Relaxed surfaces of Ba2RuO3 (Immm)

Miller indices refer to the conventional cell with roughly a = 3.9 Å, b = 4.0 Å, c = 13.5 Å. A slab's termination, or an adsorbate's site, needn't be the most stable one. Unless it was free, the lattice is the bulk crystal's, which may come from another functional.

A (001) slab with CO added as an adsorbate (8 Ba, 1 C, 13 O and 4 Ru atoms), relaxed in r2SCAN with the first 16 atoms held:
26
Lattice="0.2122 5.5708 0 -5.5755 0 0 0 0 26.7917" pbc="T T F"
Ba -2.788 0 6.733
O 0 0 6.663
O -2.682 2.785 6.663
Ba 0.106 2.785 6.733
Ru 0 0 8.745
O -1.341 1.393 8.739
Ru -2.682 2.785 8.745
O -4.023 4.178 8.739
Ba -2.788 0 10.765
Ba 0.106 2.785 10.765
O 0 0 10.865
O -2.682 2.785 10.865
O -2.788 0 13.427
O 0.106 2.785 13.427
Ba 0 0 13.526
Ba -2.682 2.785 13.526
Ru -5.435 2.754 15.446
O -4.103 1.376 15.514
Ru -2.527 5.553 15.531
O -1.178 4.136 15.564
O -2.46 5.552 17.521
O -5.261 2.848 17.585
Ba -2.553 2.739 17.695
Ba -5.216 5.543 17.686
C 0.101 2.643 18.995
O -4.708 3.353 19.65

A (001) slab with CO added as an adsorbate (8 Ba, 1 C, 13 O and 4 Ru atoms), relaxed in r2SCAN with the first 16 atoms held:
26
Lattice="0.2122 5.5708 0 -5.5755 0 0 0 0 26.7917" pbc="T T F"
Ba -2.788 0 6.733
O 0 0 6.663
O -2.682 2.785 6.663
Ba 0.106 2.785 6.733
Ru 0 0 8.745
O -1.341 1.393 8.739
Ru -2.682 2.785 8.745
O -4.023 4.178 8.739
Ba -2.788 0 10.765
Ba 0.106 2.785 10.765
O 0 0 10.865
O -2.682 2.785 10.865
O -2.788 0 13.427
O 0.106 2.785 13.427
Ba 0 0 13.526
Ba -2.682 2.785 13.526
O -4.099 1.362 15.512
Ru -5.431 2.749 15.522
O -1.189 4.13 15.548
Ru -2.54 5.531 15.519
Ba -2.592 2.664 17.524
O -2.504 5.49 17.537
O -5.416 2.672 17.592
Ba -5.262 5.462 17.572
C -5.071 3.334 19.789
O -4.779 2.357 20.307

A (001) slab with H added as an adsorbate (8 Ba, 1 H, 12 O and 4 Ru atoms, net moment 0.4 μB), relaxed in r2SCAN with the first 16 atoms held:
25
Lattice="0.2122 5.5708 0 -5.5755 0 0 0 0 26.7917" pbc="T T F"
Ba -2.788 0 6.733
O 0 0 6.663
O -2.682 2.785 6.663
Ba 0.106 2.785 6.733
Ru 0 0 8.745
O -1.341 1.393 8.739
Ru -2.682 2.785 8.745
O -4.023 4.178 8.739
Ba -2.788 0 10.765
Ba 0.106 2.785 10.765
O 0 0 10.865
O -2.682 2.785 10.865
O -2.788 0 13.427
O 0.106 2.785 13.427
Ba 0 0 13.526
Ba -2.682 2.785 13.526
Ru -2.76 0.021 15.462
O -4.13 1.401 15.458
Ru 0.088 2.762 15.465
O -1.222 4.169 15.454
O -2.653 0.12 17.356
O -0.011 2.665 17.364
Ba -2.729 2.848 17.685
Ba -5.292 5.508 17.684
H -4.006 4.183 19.412

A (001) slab with H added as an adsorbate (8 Ba, 1 H, 12 O and 4 Ru atoms, net moment 0.8 μB), relaxed in r2SCAN with the first 16 atoms held:
25
Lattice="0.2122 5.5708 0 -5.5755 0 0 0 0 26.7917" pbc="T T F"
Ba -2.788 0 6.733
O 0 0 6.663
O -2.682 2.785 6.663
Ba 0.106 2.785 6.733
Ru 0 0 8.745
O -1.341 1.393 8.739
Ru -2.682 2.785 8.745
O -4.023 4.178 8.739
Ba -2.788 0 10.765
Ba 0.106 2.785 10.765
O 0 0 10.865
O -2.682 2.785 10.865
O -2.788 0 13.427
O 0.106 2.785 13.427
Ba 0 0 13.526
Ba -2.682 2.785 13.526
Ru -2.781 0.005 15.434
O -4.139 1.395 15.538
Ru 0.096 2.774 15.527
O -1.23 4.167 15.537
Ba -2.704 2.781 17.421
Ba 0.21 5.542 17.423
O 0.07 2.748 17.604
O -2.671 5.471 17.853
H -2.608 0.182 18.737

A (001) slab (8 Ba, 12 O and 4 Ru atoms), relaxed in HSE06+D4 with the first 16 atoms held:
24
Lattice="0.2122 5.5708 0 -5.5755 0 0 0 0 26.7917" pbc="T T F"
Ba -2.788 0 6.733
O 0 0 6.663
O -2.682 2.785 6.663
Ba 0.106 2.785 6.733
Ru 0 0 8.745
O -1.341 1.393 8.739
Ru -2.682 2.785 8.745
O -4.023 4.178 8.739
Ba -2.788 0 10.765
Ba 0.106 2.785 10.765
O 0 0 10.865
O -2.682 2.785 10.865
O -2.788 0 13.427
O 0.106 2.785 13.427
Ba 0 0 13.526
Ba -2.682 2.785 13.526
Ru -2.788 0 15.524
O -4.129 1.393 15.529
Ru 0.106 2.785 15.524
O -1.235 4.178 15.529
Ba 0 0 17.513
Ba -2.682 2.785 17.513
O -2.788 0 17.587
O 0.106 2.785 17.587

A (001) slab with H added as an adsorbate (8 Ba, 1 H, 12 O and 4 Ru atoms, net moment 1 μB), relaxed in HSE06+D4 with the first 16 atoms held:
25
Lattice="0.2122 5.5708 0 -5.5755 0 0 0 0 26.7917" pbc="T T F"
Ba -2.788 0 6.733
O 0 0 6.663
O -2.682 2.785 6.663
Ba 0.106 2.785 6.733
Ru 0 0 8.745
O -1.341 1.393 8.739
Ru -2.682 2.785 8.745
O -4.023 4.178 8.739
Ba -2.788 0 10.765
Ba 0.106 2.785 10.765
O 0 0 10.865
O -2.682 2.785 10.865
O -2.788 0 13.427
O 0.106 2.785 13.427
Ba 0 0 13.526
Ba -2.682 2.785 13.526
Ru -2.784 0.005 15.417
O -4.153 1.405 15.512
Ru 0.088 2.769 15.5
O -1.225 4.155 15.513
Ba -2.706 2.788 17.295
Ba -5.361 5.544 17.296
O 0.044 2.727 17.584
O -2.689 5.456 17.792
H -2.543 0.249 18.606

A (001) slab (8 Ba, 12 O and 4 Ru atoms), relaxed in r2SCAN+rVV10:
24
Lattice="5.5483 0 0 0.1888 5.5443 0 0 0 26.7528" pbc="T T F"
O 0 0 7.909
O 2.869 2.772 7.909
Ba 2.774 0 7.98
Ba 0.094 2.772 7.98
Ru 0 0 9.989
O 4.208 1.386 9.982
Ru 2.869 2.772 9.989
O 1.529 4.158 9.982
Ba 2.774 0 12.002
Ba 0.094 2.772 12.002
O 0 0 12.103
O 2.869 2.772 12.103
O 2.774 0 14.65
O 0.094 2.772 14.65
Ba 0 0 14.751
Ba 2.869 2.772 14.751
Ru 2.774 0 16.764
O 1.434 1.386 16.771
Ru 0.094 2.772 16.764
O 4.303 4.158 16.771
Ba 0 0 18.773
O 2.774 0 18.844
O 0.094 2.772 18.844
Ba 2.869 2.772 18.773

A (001) slab (12 Ba, 18 O and 6 Ru atoms), relaxed in r2SCAN+rVV10 with the first 12 atoms held:
36
Lattice="5.5483 0 0 0.1888 5.5443 0 0 0 33.5029" pbc="T T F"
O 2.774 0 14.65
O 0.094 2.772 14.65
Ba 0 0 14.753
Ba 2.869 2.772 14.753
Ru 2.774 0 16.751
O 1.434 1.386 16.751
Ru 0.094 2.772 16.751
O 4.303 4.158 16.751
Ba 0 0 18.75
Ba 2.869 2.772 18.75
O 2.774 0 18.853
O 0.094 2.772 18.853
O 0 0 7.909
O 2.869 2.772 7.909
Ba 2.774 0 7.98
Ba 0.094 2.772 7.98
Ru 0 0 9.989
O 4.208 1.386 9.982
Ru 2.869 2.772 9.989
O 1.529 4.158 9.982
Ba 2.774 0 12.002
Ba 0.094 2.772 12.002
O 0 0 12.103
O 2.869 2.772 12.103
O 0 0 21.4
O 2.869 2.772 21.4
Ba 2.774 0 21.501
Ba 0.094 2.772 21.501
Ru 0 0 23.514
O 4.208 1.386 23.521
Ru 2.869 2.772 23.514
O 1.529 4.158 23.521
Ba 2.774 0 25.523
Ba 0.094 2.772 25.523
O 0 0 25.594
O 2.869 2.772 25.594
